Relaxed structures from a DFT study of the surface groups on Co(0001), with a full layer of H in fcc hollows

They can include metastable forms, forms that only their symmetry keeps from distorting, and reference structures, such as a clean host or a free molecule. Many lattices were held, and may come from another functional. Learned potentials proposed many of the starting structures, and made any amorphous part.

A slab (64 Co and 16 H atoms, net moment 114.8 μB), relaxed in r2SCAN+rVV10 with the first 32 atoms held:
80
Lattice="9.8533 0 0 -4.9267 8.5332 0 0 0 17" pbc="T T F"
Co 0 1.422 4.75
Co 2.463 1.422 4.75
Co 4.927 1.422 4.75
Co 7.39 1.422 4.75
Co -1.232 3.555 4.75
Co 1.232 3.555 4.75
Co 3.695 3.555 4.75
Co 6.158 3.555 4.75
Co -2.463 5.689 4.75
Co 0 5.689 4.75
Co 2.463 5.689 4.75
Co 4.927 5.689 4.75
Co -3.695 7.822 4.75
Co -1.232 7.822 4.75
Co 1.232 7.822 4.75
Co 3.695 7.822 4.75
Co 1.232 0.711 6.751
Co 3.695 0.711 6.751
Co 6.158 0.711 6.751
Co 8.622 0.711 6.751
Co 0 2.844 6.751
Co 2.463 2.844 6.751
Co 4.927 2.844 6.751
Co 7.39 2.844 6.751
Co -1.232 4.978 6.751
Co 1.232 4.978 6.751
Co 3.695 4.978 6.751
Co 6.158 4.978 6.751
Co -2.463 7.111 6.751
Co 0 7.111 6.751
Co 2.463 7.111 6.751
Co 4.927 7.111 6.751
Co -0.013 1.43 8.797
Co 2.45 1.43 8.797
Co 4.914 1.43 8.797
Co 7.377 1.43 8.797
Co -1.245 3.564 8.797
Co 1.219 3.564 8.797
Co 3.682 3.564 8.797
Co 6.145 3.564 8.797
Co -2.476 5.697 8.797
Co -0.013 5.697 8.797
Co 2.45 5.697 8.797
Co 4.914 5.697 8.797
Co -3.708 7.83 8.797
Co -1.245 7.83 8.797
Co 1.219 7.83 8.797
Co 3.682 7.83 8.797
Co 1.217 0.72 10.78
Co 3.68 0.72 10.781
Co 6.143 0.72 10.781
Co 8.606 0.72 10.781
Co -0.015 2.854 10.781
Co 2.448 2.854 10.781
Co 4.912 2.853 10.78
Co 7.375 2.853 10.781
Co -1.247 4.987 10.78
Co 1.217 4.987 10.781
Co 3.68 4.987 10.781
Co 6.143 4.987 10.781
Co -2.479 7.12 10.781
Co -0.015 7.12 10.781
Co 2.448 7.12 10.781
Co 4.912 7.12 10.781
H 2.451 0.008 11.703
H 4.914 0.008 11.703
H 7.378 0.007 11.702
H 9.841 0.008 11.702
H 1.219 2.141 11.702
H 3.683 2.141 11.702
H 6.146 2.141 11.703
H 8.609 2.141 11.703
H -0.012 4.274 11.703
H 2.451 4.274 11.703
H 4.914 4.274 11.702
H 7.378 4.274 11.702
H -1.244 6.408 11.702
H 1.219 6.407 11.702
H 3.683 6.408 11.702
H 6.146 6.408 11.703

A slab (64 Co and 16 H atoms, net moment 99.2 μB), relaxed in rev-vdW-DF2 with the first 32 atoms held:
80
Lattice="9.8533 0 0 -4.9267 8.5332 0 0 0 17" pbc="T T F"
Co 0 1.422 4.75
Co 2.463 1.422 4.75
Co 4.927 1.422 4.75
Co 7.39 1.422 4.75
Co -1.232 3.555 4.75
Co 1.232 3.555 4.75
Co 3.695 3.555 4.75
Co 6.158 3.555 4.75
Co -2.463 5.689 4.75
Co 0 5.689 4.75
Co 2.463 5.689 4.75
Co 4.927 5.689 4.75
Co -3.695 7.822 4.75
Co -1.232 7.822 4.75
Co 1.232 7.822 4.75
Co 3.695 7.822 4.75
Co 1.232 0.711 6.751
Co 3.695 0.711 6.751
Co 6.158 0.711 6.751
Co 8.622 0.711 6.751
Co 0 2.844 6.751
Co 2.463 2.844 6.751
Co 4.927 2.844 6.751
Co 7.39 2.844 6.751
Co -1.232 4.978 6.751
Co 1.232 4.978 6.751
Co 3.695 4.978 6.751
Co 6.158 4.978 6.751
Co -2.463 7.111 6.751
Co 0 7.111 6.751
Co 2.463 7.111 6.751
Co 4.927 7.111 6.751
Co -0.002 1.423 8.768
Co 2.462 1.423 8.768
Co 4.925 1.423 8.768
Co 7.389 1.423 8.768
Co -1.233 3.557 8.768
Co 1.23 3.557 8.768
Co 3.694 3.557 8.768
Co 6.157 3.557 8.768
Co -2.465 5.69 8.768
Co -0.001 5.69 8.768
Co 2.462 5.69 8.768
Co 4.925 5.69 8.768
Co -3.696 7.823 8.768
Co -1.233 7.823 8.768
Co 1.23 7.823 8.768
Co 3.694 7.823 8.768
Co 1.23 0.713 10.746
Co 3.693 0.713 10.746
Co 6.156 0.713 10.746
Co 8.62 0.713 10.746
Co -0.002 2.846 10.746
Co 2.461 2.846 10.746
Co 4.925 2.846 10.746
Co 7.388 2.846 10.746
Co -1.234 4.979 10.746
Co 1.23 4.979 10.746
Co 3.693 4.979 10.746
Co 6.156 4.979 10.746
Co -2.466 7.113 10.746
Co -0.002 7.113 10.746
Co 2.461 7.113 10.746
Co 4.925 7.113 10.746
H 2.459 0.003 11.678
H 4.922 0.003 11.678
H 7.386 0.003 11.678
H 9.849 0.003 11.678
H 1.227 2.136 11.678
H 3.69 2.136 11.678
H 6.154 2.136 11.678
H 8.617 2.136 11.678
H -0.004 4.27 11.678
H 2.459 4.27 11.678
H 4.922 4.27 11.678
H 7.385 4.269 11.678
H -1.236 6.403 11.678
H 1.227 6.403 11.678
H 3.691 6.403 11.678
H 6.154 6.403 11.678

A slab (64 Co and 16 H atoms, net moment 97.6 μB), relaxed in PBEsol with the first 32 atoms held:
80
Lattice="9.8533 0 0 -4.9267 8.5332 0 0 0 17" pbc="T T F"
Co 0 1.422 4.75
Co 2.463 1.422 4.75
Co 4.927 1.422 4.75
Co 7.39 1.422 4.75
Co -1.232 3.555 4.75
Co 1.232 3.555 4.75
Co 3.695 3.555 4.75
Co 6.158 3.555 4.75
Co -2.463 5.689 4.75
Co 0 5.689 4.75
Co 2.463 5.689 4.75
Co 4.927 5.689 4.75
Co -3.695 7.822 4.75
Co -1.232 7.822 4.75
Co 1.232 7.822 4.75
Co 3.695 7.822 4.75
Co 1.232 0.711 6.751
Co 3.695 0.711 6.751
Co 6.158 0.711 6.751
Co 8.622 0.711 6.751
Co 0 2.844 6.751
Co 2.463 2.844 6.751
Co 4.927 2.844 6.751
Co 7.39 2.844 6.751
Co -1.232 4.978 6.751
Co 1.232 4.978 6.751
Co 3.695 4.978 6.751
Co 6.158 4.978 6.751
Co -2.463 7.111 6.751
Co 0 7.111 6.751
Co 2.463 7.111 6.751
Co 4.927 7.111 6.751
Co -0.001 1.423 8.74
Co 2.462 1.423 8.74
Co 4.926 1.423 8.74
Co 7.389 1.423 8.74
Co -1.233 3.556 8.74
Co 1.231 3.556 8.74
Co 3.694 3.556 8.74
Co 6.157 3.556 8.74
Co -2.464 5.69 8.74
Co -0.001 5.69 8.74
Co 2.462 5.69 8.74
Co 4.926 5.69 8.74
Co -3.696 7.823 8.74
Co -1.233 7.823 8.74
Co 1.231 7.823 8.74
Co 3.694 7.823 8.74
Co 1.23 0.713 10.694
Co 3.693 0.713 10.694
Co 6.156 0.713 10.694
Co 8.62 0.713 10.694
Co -0.002 2.846 10.694
Co 2.461 2.846 10.694
Co 4.925 2.846 10.694
Co 7.388 2.846 10.694
Co -1.234 4.979 10.694
Co 1.23 4.979 10.694
Co 3.693 4.979 10.694
Co 6.156 4.979 10.694
Co -2.465 7.112 10.694
Co -0.002 7.113 10.694
Co 2.461 7.112 10.694
Co 4.925 7.112 10.694
H 2.46 0.003 11.61
H 4.922 0.003 11.61
H 7.386 0.003 11.61
H 9.849 0.003 11.61
H 1.228 2.136 11.61
H 3.691 2.136 11.61
H 6.155 2.136 11.61
H 8.618 2.136 11.61
H -0.004 4.269 11.61
H 2.459 4.269 11.61
H 4.923 4.269 11.61
H 7.386 4.269 11.61
H -1.236 6.403 11.61
H 1.228 6.402 11.61
H 3.691 6.403 11.61
H 6.154 6.403 11.61
